Relaxed structures from a DFT study of the reaction Si2H6(g) → SiH3* + SiH3* (dissociative adsorption) at the two atoms of one dimer (bare Ge and bare Ge) on otherwise H-covered Ge(001)-2×1

They can include metastable forms and reference structures, such as a clean host or a free molecule. Learned potentials proposed many of the starting structures, and made any amorphous part.

A slab (Ge112H52Si2), relaxed in r2SCAN+rVV10 with the first 64 atoms held:
166
Lattice="16.001 0 0 0 16.001 0 0 0 27.5" pbc="T T F"
H 2 0.829 6
H 6 0.829 6
H 10.001 0.829 6
H 14.001 0.829 6
H 2 3.171 6
H 6 3.171 6
H 10.001 3.171 6
H 14.001 3.171 6
H 2 4.829 6
H 6 4.829 6
H 10.001 4.829 6
H 14.001 4.829 6
H 2 7.171 6
H 6 7.171 6
H 10.001 7.171 6
H 14.001 7.171 6
H 2 8.83 6
H 6 8.83 6
H 10.001 8.83 6
H 14.001 8.83 6
H 2 11.172 6
H 6 11.172 6
H 10.001 11.172 6
H 14.001 11.172 6
H 2 12.83 6
H 6 12.83 6
H 10.001 12.83 6
H 14.001 12.83 6
H 2 15.172 6
H 6 15.172 6
H 10.001 15.172 6
H 14.001 15.172 6
Ge 2 2 7
Ge 6 2 7
Ge 10.001 2 7
Ge 14.001 2 7
Ge 2 6 7
Ge 6 6 7
Ge 10.001 6 7
Ge 14.001 6 7
Ge 2 10.001 7
Ge 6 10.001 7
Ge 10.001 10.001 7
Ge 14.001 10.001 7
Ge 2 14.001 7
Ge 6 14.001 7
Ge 10.001 14.001 7
Ge 14.001 14.001 7
Ge 0 2 8.414
Ge 4 2 8.414
Ge 8.001 2 8.414
Ge 12.001 2 8.414
Ge 0 6 8.414
Ge 4 6 8.414
Ge 8.001 6 8.414
Ge 12.001 6 8.414
Ge 0 10.001 8.414
Ge 4 10.001 8.414
Ge 8.001 10.001 8.414
Ge 12.001 10.001 8.414
Ge 0 14.001 8.414
Ge 4 14.001 8.414
Ge 8.001 14.001 8.414
Ge 12.001 14.001 8.414
Ge 4.032 0 9.823
Ge 7.971 0 9.822
Ge 12.036 -0.001 9.821
Ge 15.971 0 9.821
Ge 4.027 4 9.821
Ge 7.971 4.002 9.824
Ge 12.033 4.001 9.824
Ge 15.963 4.002 9.825
Ge 4.027 8 9.82
Ge 7.974 8 9.82
Ge 12.04 8 9.823
Ge 15.965 8 9.823
Ge 4.026 12.002 9.82
Ge 7.97 12 9.823
Ge 12.035 12 9.823
Ge 15.964 12 9.824
Ge 2 0.001 11.149
Ge 1.997 4.001 11.149
Ge 1.997 8 11.148
Ge 10.005 7.998 11.146
Ge 1.996 12.001 11.148
Ge 10.003 12.004 11.15
Ge 10.004 15.999 11.145
Ge 10.002 4.001 11.154
Ge 6.002 -0.001 11.319
Ge 14.005 0 11.318
Ge 5.998 3.995 11.315
Ge 13.996 4.011 11.331
Ge 6.001 7.999 11.309
Ge 14.005 8 11.331
Ge 5.996 12.009 11.312
Ge 13.998 11.992 11.329
Ge 2 2.001 12.512
Ge 10.008 1.996 12.508
Ge 1.996 6.001 12.513
Ge 10.042 6.007 12.525
Ge 1.995 10.001 12.511
Ge 10.046 9.995 12.512
Ge 1.999 14.001 12.512
Ge 10.007 14.002 12.513
Ge 6 1.999 12.782
Ge 14.002 2 12.777
Ge 5.987 6.002 12.77
Ge 13.974 6.007 12.807
Ge 5.981 10.001 12.761
Ge 13.977 9.995 12.801
Ge 6.002 14.001 12.784
Ge 14 14.001 12.779
Ge 8.106 10.047 14.03
Ge 0.117 2.002 14.072
Ge 3.883 2 14.072
Ge 8.123 1.994 14.062
Ge 11.888 2.004 14.068
Ge 0.11 6.003 14.069
Ge 3.879 6.001 14.074
Ge 8.107 5.967 14.058
Ge 11.877 6.115 14.147
Ge 11.88 9.889 14.135
Ge 0.11 10 14.067
Ge 3.878 10.003 14.071
Ge 0.116 14.001 14.07
Ge 3.882 14.002 14.07
Ge 8.123 14.002 14.071
Ge 11.888 13.992 14.074
Ge 9.035 8.017 15.037
Ge 0.751 0 15.331
Ge 3.247 0 15.332
Ge 8.761 0.001 15.332
Ge 11.258 0 15.329
Ge 0.75 4.004 15.332
Ge 3.247 3.999 15.333
Ge 8.792 3.982 15.324
Ge 11.289 4.027 15.31
Ge 0.749 8.002 15.331
Ge 3.245 8.002 15.331
Ge 0.749 11.998 15.329
Ge 3.245 12.003 15.332
Ge 8.789 12.006 15.326
Ge 11.285 11.965 15.311
Ge 11.474 8.011 15.776
H 7.998 8.263 16.726
H 0.219 -0.001 16.774
H 3.784 0 16.775
H 8.221 0.005 16.773
H 11.786 0.004 16.775
H 0.219 4 16.776
H 3.789 4.005 16.775
H 8.218 3.981 16.756
H 11.786 3.967 16.767
H 0.222 8.002 16.776
H 3.784 8.006 16.775
H 0.218 12 16.774
H 3.784 12 16.774
H 8.221 11.967 16.757
H 11.776 12.007 16.77
H 6.465 6.428 17.018
Si 7.396 7.309 17.763
H 10.103 5.652 17.861
H 6.634 8.208 18.667
Si 9.153 6.216 18.847
H 8.583 5.13 19.685
H 9.848 7.2 19.712

A slab (Ge112H52Si2), relaxed in r2SCAN+rVV10 with the first 64 atoms held:
166
Lattice="16.001 0 0 0 16.001 0 0 0 27.5" pbc="T T F"
H 2 0.829 6
H 6 0.829 6
H 10.001 0.829 6
H 14.001 0.829 6
H 2 3.171 6
H 6 3.171 6
H 10.001 3.171 6
H 14.001 3.171 6
H 2 4.829 6
H 6 4.829 6
H 10.001 4.829 6
H 14.001 4.829 6
H 2 7.171 6
H 6 7.171 6
H 10.001 7.171 6
H 14.001 7.171 6
H 2 8.83 6
H 6 8.83 6
H 10.001 8.83 6
H 14.001 8.83 6
H 2 11.172 6
H 6 11.172 6
H 10.001 11.172 6
H 14.001 11.172 6
H 2 12.83 6
H 6 12.83 6
H 10.001 12.83 6
H 14.001 12.83 6
H 2 15.172 6
H 6 15.172 6
H 10.001 15.172 6
H 14.001 15.172 6
Ge 2 2 7
Ge 6 2 7
Ge 10.001 2 7
Ge 14.001 2 7
Ge 2 6 7
Ge 6 6 7
Ge 10.001 6 7
Ge 14.001 6 7
Ge 2 10.001 7
Ge 6 10.001 7
Ge 10.001 10.001 7
Ge 14.001 10.001 7
Ge 2 14.001 7
Ge 6 14.001 7
Ge 10.001 14.001 7
Ge 14.001 14.001 7
Ge 0 2 8.414
Ge 4 2 8.414
Ge 8.001 2 8.414
Ge 12.001 2 8.414
Ge 0 6 8.414
Ge 4 6 8.414
Ge 8.001 6 8.414
Ge 12.001 6 8.414
Ge 0 10.001 8.414
Ge 4 10.001 8.414
Ge 8.001 10.001 8.414
Ge 12.001 10.001 8.414
Ge 0 14.001 8.414
Ge 4 14.001 8.414
Ge 8.001 14.001 8.414
Ge 12.001 14.001 8.414
Ge 4.03 0 9.82
Ge 7.966 0 9.82
Ge 12.03 0 9.822
Ge 15.969 0 9.823
Ge 4.037 4.001 9.824
Ge 7.967 4.001 9.823
Ge 12.031 4.001 9.823
Ge 15.974 4 9.82
Ge 4.036 8 9.822
Ge 7.962 8.001 9.824
Ge 12.027 8.001 9.821
Ge 15.973 8.001 9.821
Ge 4.037 12 9.824
Ge 7.968 11.999 9.824
Ge 12.032 12 9.823
Ge 15.974 12.001 9.821
Ge 1.999 0 11.149
Ge 9.997 0.001 11.145
Ge 2.003 4.001 11.148
Ge 9.999 3.998 11.15
Ge 2.003 8.001 11.148
Ge 9.997 8 11.148
Ge 2.004 12.001 11.148
Ge 10.002 12 11.153
Ge 5.996 0.002 11.317
Ge 13.999 -0.001 11.32
Ge 6.002 4.009 11.328
Ge 14.004 3.994 11.314
Ge 5.996 8.001 11.33
Ge 13.999 8.001 11.311
Ge 6.003 11.992 11.328
Ge 14.003 12.007 11.316
Ge 2 2.001 12.511
Ge 9.992 1.998 12.51
Ge 2.005 6.001 12.511
Ge 9.962 6.003 12.517
Ge 2.005 10.001 12.511
Ge 9.961 9.994 12.525
Ge 2 14.001 12.511
Ge 9.996 14.005 12.508
Ge 6 2.001 12.779
Ge 14 2 12.783
Ge 6.022 6.004 12.799
Ge 14.016 6 12.766
Ge 6.022 9.997 12.8
Ge 14.015 10.001 12.771
Ge 5.998 14.003 12.775
Ge 13.999 14.001 12.785
Ge 11.896 5.956 14.048
Ge 0.117 2 14.071
Ge 3.883 2.001 14.07
Ge 8.113 2.009 14.074
Ge 11.877 1.997 14.065
Ge 0.123 6 14.07
Ge 3.889 6.002 14.067
Ge 8.12 6.105 14.129
Ge 8.117 9.896 14.137
Ge 0.123 10.002 14.071
Ge 3.889 9.999 14.067
Ge 11.896 10.048 14.061
Ge 0.118 14.002 14.071
Ge 3.883 14.001 14.069
Ge 8.112 13.999 14.063
Ge 11.876 14.005 14.07
Ge 10.97 7.998 15.036
Ge 0.753 0.001 15.332
Ge 3.249 0.001 15.33
Ge 8.742 0 15.328
Ge 11.238 0.002 15.332
Ge 0.754 3.999 15.331
Ge 3.25 4.003 15.33
Ge 8.716 4.034 15.314
Ge 11.213 3.986 15.329
Ge 0.754 8.001 15.33
Ge 3.25 8.001 15.33
Ge 0.756 12.003 15.332
Ge 3.252 11.998 15.328
Ge 8.705 11.977 15.308
Ge 11.202 12.02 15.337
Ge 8.526 7.996 15.744
H 0.217 0 16.774
H 3.782 0.001 16.774
H 11.777 0.003 16.774
H 0.214 4.003 16.773
H 3.782 4.001 16.774
H 8.223 3.994 16.773
H 11.785 4 16.758
H 0.212 8 16.772
H 3.779 8.001 16.775
H 11.909 8.048 16.762
H 0.219 11.999 16.774
H 3.783 12.002 16.773
H 8.195 12.04 16.76
H 11.768 12.001 16.77
H 8.212 15.995 16.772
H 10.677 6.281 17.854
H 9.753 10.306 17.908
Si 11.341 7.578 18.113
H 12.574 7.353 18.915
Si 9.959 9.274 18.951
H 8.665 8.712 19.398
H 10.652 9.892 20.112

A slab (Ge112H52Si2), relaxed in r2SCAN+rVV10 with the first 64 atoms held:
166
Lattice="16.001 0 0 0 16.001 0 0 0 27.5" pbc="T T F"
H 2 0.829 6
H 6 0.829 6
H 10.001 0.829 6
H 14.001 0.829 6
H 2 3.171 6
H 6 3.171 6
H 10.001 3.171 6
H 14.001 3.171 6
H 2 4.829 6
H 6 4.829 6
H 10.001 4.829 6
H 14.001 4.829 6
H 2 7.171 6
H 6 7.171 6
H 10.001 7.171 6
H 14.001 7.171 6
H 2 8.83 6
H 6 8.83 6
H 10.001 8.83 6
H 14.001 8.83 6
H 2 11.172 6
H 6 11.172 6
H 10.001 11.172 6
H 14.001 11.172 6
H 2 12.83 6
H 6 12.83 6
H 10.001 12.83 6
H 14.001 12.83 6
H 2 15.172 6
H 6 15.172 6
H 10.001 15.172 6
H 14.001 15.172 6
Ge 2 2 7
Ge 6 2 7
Ge 10.001 2 7
Ge 14.001 2 7
Ge 2 6 7
Ge 6 6 7
Ge 10.001 6 7
Ge 14.001 6 7
Ge 2 10.001 7
Ge 6 10.001 7
Ge 10.001 10.001 7
Ge 14.001 10.001 7
Ge 2 14.001 7
Ge 6 14.001 7
Ge 10.001 14.001 7
Ge 14.001 14.001 7
Ge 0 2 8.414
Ge 4 2 8.414
Ge 8.001 2 8.414
Ge 12.001 2 8.414
Ge 0 6 8.414
Ge 4 6 8.414
Ge 8.001 6 8.414
Ge 12.001 6 8.414
Ge 0 10.001 8.414
Ge 4 10.001 8.414
Ge 8.001 10.001 8.414
Ge 12.001 10.001 8.414
Ge 0 14.001 8.414
Ge 4 14.001 8.414
Ge 8.001 14.001 8.414
Ge 12.001 14.001 8.414
Ge 4.032 0 9.823
Ge 7.971 0 9.822
Ge 12.035 0 9.821
Ge 15.971 0.001 9.821
Ge 4.027 3.999 9.82
Ge 7.97 4.001 9.822
Ge 12.035 4 9.822
Ge 15.964 4.001 9.824
Ge 4.028 8.001 9.822
Ge 7.974 8.001 9.822
Ge 12.038 8.001 9.825
Ge 15.965 8.001 9.822
Ge 4.027 12.001 9.821
Ge 7.969 12 9.824
Ge 12.031 11.999 9.825
Ge 15.964 12 9.824
Ge 2 0 11.149
Ge 10.004 0 11.146
Ge 1.997 4.001 11.148
Ge 10.003 3.996 11.147
Ge 1.997 8.001 11.148
Ge 10.004 8 11.15
Ge 1.996 12.001 11.148
Ge 9.998 11.998 11.155
Ge 6.003 -0.001 11.32
Ge 14.004 0.002 11.318
Ge 5.997 3.994 11.313
Ge 13.998 4.009 11.328
Ge 6.002 8.001 11.312
Ge 14.004 8.001 11.33
Ge 5.998 12.006 11.316
Ge 13.998 11.993 11.328
Ge 2 2.001 12.511
Ge 10.009 1.998 12.51
Ge 1.995 6.001 12.511
Ge 10.041 6 12.513
Ge 1.995 10.001 12.511
Ge 10.037 9.992 12.529
Ge 1.999 14.001 12.511
Ge 10.005 14.003 12.509
Ge 6.001 2 12.783
Ge 14 2.002 12.779
Ge 5.985 6 12.766
Ge 13.978 6.004 12.799
Ge 5.985 10.001 12.772
Ge 13.978 9.997 12.799
Ge 6.001 14.001 12.785
Ge 14.002 14.002 12.775
Ge 8.108 5.955 14.043
Ge 0.117 2.001 14.07
Ge 3.882 2 14.071
Ge 8.124 1.998 14.065
Ge 11.888 2.009 14.074
Ge 0.11 6.002 14.066
Ge 3.877 6 14.071
Ge 11.88 6.105 14.129
Ge 11.884 9.897 14.136
Ge 0.11 9.999 14.067
Ge 3.876 10.002 14.072
Ge 8.1 10.048 14.07
Ge 0.116 14.001 14.07
Ge 3.881 14.001 14.071
Ge 8.125 14.005 14.07
Ge 11.889 13.998 14.066
Ge 9.034 7.996 15.031
Ge 0.751 0.001 15.33
Ge 3.246 0 15.332
Ge 8.762 0.003 15.331
Ge 11.258 0.001 15.328
Ge 0.749 4.004 15.329
Ge 3.245 3.999 15.331
Ge 8.788 3.987 15.328
Ge 11.285 4.035 15.314
Ge 0.749 8 15.329
Ge 3.245 8 15.331
Ge 0.748 11.998 15.329
Ge 3.244 12.002 15.332
Ge 8.797 12.021 15.341
Ge 11.296 11.976 15.311
Ge 11.474 7.999 15.742
H 0.217 0 16.773
H 3.783 0 16.774
H 8.224 0.003 16.773
H 0.217 4.001 16.773
H 3.784 4.003 16.773
H 8.213 4.005 16.756
H 11.777 3.997 16.774
H 0.219 7.999 16.774
H 3.787 8.001 16.772
H 8.107 7.981 16.769
H 0.216 12.001 16.773
H 3.782 12 16.774
H 8.23 12.005 16.772
H 11.806 12.036 16.763
H 11.788 15.999 16.773
H 9.42 6.256 17.832
H 10.173 10.299 17.906
Si 8.694 7.516 18.114
H 7.478 7.218 18.918
Si 9.997 9.271 18.958
H 11.308 8.77 19.427
H 9.263 9.873 20.103
